Relaxed structures: TiN(001) on Ti-ended Ti2AlC(0001) (211 MAX structure)

The metal film is strained to fit the substrate, and the learned potential PET-MAD placed it. DFT then relaxed the substrate's upper half and the film's two nearest planes, with the rest of the film rigid.

The substrate's slab alone (24 Al, 24 C and 48 Ti atoms), relaxed in r2SCAN+rVV10:
96
Lattice="-4.5741 -7.9226 0 10.673 -2.6409 0 0 0 31.095" pbc="T T F"
Al 0 -8.803 5.5
Al 3.049 -8.803 5.5
Al 6.099 -8.803 5.5
Al -1.525 -6.162 5.5
Al 1.524 -6.162 5.5
Al 4.574 -6.162 5.5
Al 7.623 -6.162 5.5
Al 0 -3.521 5.5
Al 3.049 -3.521 5.5
Al 6.099 -3.521 5.5
Al 9.148 -3.521 5.5
Al 1.524 -0.88 5.5
Ti 4.574 -9.683 7.73
Ti -3.05 -7.042 7.73
Ti -0.001 -7.042 7.73
Ti 3.049 -7.042 7.73
Ti 6.098 -7.043 7.73
Ti -1.525 -4.402 7.73
Ti 1.524 -4.402 7.73
Ti 4.574 -4.402 7.73
Ti 7.623 -4.402 7.73
Ti -0.001 -1.761 7.73
Ti 3.049 -1.761 7.73
Ti 6.098 -1.761 7.73
C -1.525 -7.923 8.892
C 1.524 -7.923 8.892
C 4.574 -7.923 8.892
C -3.05 -5.282 8.892
C 0 -5.282 8.892
C 3.049 -5.282 8.892
C 6.098 -5.282 8.892
C -1.525 -2.641 8.892
C 1.524 -2.641 8.892
C 4.574 -2.641 8.892
C 7.623 -2.641 8.892
C 0 0 8.892
Ti 0 -8.803 10.03
Ti 3.049 -8.803 10.03
Ti 6.099 -8.803 10.03
Ti -1.525 -6.162 10.03
Ti 1.525 -6.162 10.03
Ti 4.574 -6.162 10.03
Ti 7.624 -6.162 10.03
Ti 0 -3.521 10.03
Ti 3.049 -3.521 10.03
Ti 6.099 -3.521 10.03
Ti 9.148 -3.521 10.03
Ti 1.525 -0.88 10.03
Al 4.574 -9.683 12.305
Al -3.049 -7.042 12.305
Al 0 -7.042 12.305
Al 3.049 -7.042 12.305
Al 6.099 -7.042 12.305
Al -1.525 -4.401 12.305
Al 1.525 -4.401 12.305
Al 4.574 -4.401 12.305
Al 7.624 -4.401 12.305
Al 0 -1.761 12.305
Al 3.049 -1.761 12.305
Al 6.099 -1.761 12.305
Ti -0.001 -8.802 14.572
Ti 3.049 -8.802 14.572
Ti 6.098 -8.802 14.572
Ti -1.525 -6.161 14.572
Ti 1.524 -6.161 14.572
Ti 4.573 -6.161 14.572
Ti 7.623 -6.161 14.572
Ti -0.001 -3.52 14.572
Ti 3.049 -3.52 14.572
Ti 6.098 -3.52 14.572
Ti 9.148 -3.52 14.572
Ti 1.524 -0.88 14.572
C -1.525 -7.922 15.747
C 1.524 -7.922 15.747
C 4.574 -7.922 15.747
C -3.05 -5.281 15.747
C -0.001 -5.281 15.747
C 3.049 -5.281 15.747
C 6.098 -5.281 15.747
C -1.525 -2.641 15.747
C 1.524 -2.641 15.747
C 4.574 -2.641 15.747
C 7.623 -2.641 15.747
C -0.001 0 15.747
Ti 4.574 -9.683 16.864
Ti -3.05 -7.042 16.864
Ti 0 -7.042 16.864
Ti 3.049 -7.042 16.864
Ti 6.098 -7.042 16.864
Ti -1.525 -4.401 16.864
Ti 1.524 -4.401 16.864
Ti 4.574 -4.401 16.864
Ti 7.623 -4.401 16.864
Ti 0 -1.761 16.864
Ti 3.049 -1.761 16.864
Ti 6.098 -1.761 16.864

The strained film alone (44 N and 44 Ti atoms), relaxed in r2SCAN+rVV10:
88
Lattice="-4.5741 -7.9226 0 10.673 -2.6409 0 0 0 31.095" pbc="T T F"
N 5.439 -10.21 19.077
N 3.36 -8.05 19.077
N -0.937 -7.809 19.077
N 5.578 -6.129 19.077
N 1.281 -5.889 19.077
N -3.016 -5.649 19.077
N 7.795 -4.208 19.077
N 3.499 -3.968 19.077
N -0.798 -3.728 19.077
N 5.716 -2.047 19.077
N 1.419 -1.807 19.077
Ti 5.509 -8.169 19.239
Ti 1.212 -7.929 19.239
Ti -3.085 -7.689 19.239
Ti 7.726 -6.249 19.239
Ti 3.43 -6.009 19.239
Ti -0.867 -5.769 19.239
Ti 5.647 -4.088 19.239
Ti 1.35 -3.848 19.239
Ti 7.865 -2.167 19.239
Ti 3.568 -1.927 19.239
Ti -0.729 -1.687 19.239
Ti 5.439 -10.21 21.249
N 5.509 -8.169 21.242
Ti 3.36 -8.049 21.249
N 1.212 -7.929 21.242
Ti -0.937 -7.809 21.249
N -3.085 -7.689 21.242
N 7.727 -6.249 21.242
Ti 5.578 -6.129 21.249
N 3.43 -6.009 21.242
Ti 1.281 -5.888 21.249
N -0.867 -5.769 21.242
Ti -3.016 -5.648 21.249
Ti 7.796 -4.208 21.249
N 5.647 -4.088 21.242
Ti 3.499 -3.968 21.249
N 1.351 -3.848 21.242
Ti -0.798 -3.728 21.249
N 7.865 -2.167 21.242
Ti 5.717 -2.047 21.249
N 3.568 -1.927 21.242
Ti 1.42 -1.807 21.249
N -0.729 -1.687 21.242
N 5.438 -10.21 23.375
Ti 5.508 -8.169 23.375
N 3.359 -8.049 23.375
Ti 1.211 -7.929 23.375
N -0.938 -7.809 23.375
Ti -3.086 -7.689 23.375
Ti 7.726 -6.249 23.375
N 5.577 -6.129 23.375
Ti 3.429 -6.009 23.375
N 1.28 -5.889 23.375
Ti -0.868 -5.769 23.375
N -3.017 -5.649 23.375
N 7.795 -4.208 23.375
Ti 5.646 -4.088 23.375
N 3.498 -3.968 23.375
Ti 1.349 -3.848 23.375
N -0.799 -3.728 23.375
Ti 7.864 -2.167 23.375
N 5.716 -2.047 23.375
Ti 3.567 -1.927 23.375
N 1.419 -1.807 23.375
Ti -0.73 -1.687 23.375
Ti 5.438 -10.21 25.487
N 5.508 -8.169 25.487
Ti 3.359 -8.049 25.487
N 1.211 -7.929 25.487
Ti -0.938 -7.809 25.487
N -3.086 -7.689 25.487
N 7.726 -6.249 25.487
Ti 5.577 -6.129 25.487
N 3.429 -6.009 25.487
Ti 1.28 -5.889 25.487
N -0.868 -5.769 25.487
Ti -3.017 -5.649 25.487
Ti 7.795 -4.208 25.487
N 5.646 -4.088 25.487
Ti 3.498 -3.968 25.487
N 1.349 -3.848 25.487
Ti -0.799 -3.728 25.487
N 7.864 -2.167 25.487
Ti 5.716 -2.047 25.487
N 3.567 -1.927 25.487
Ti 1.419 -1.807 25.487
N -0.73 -1.687 25.487
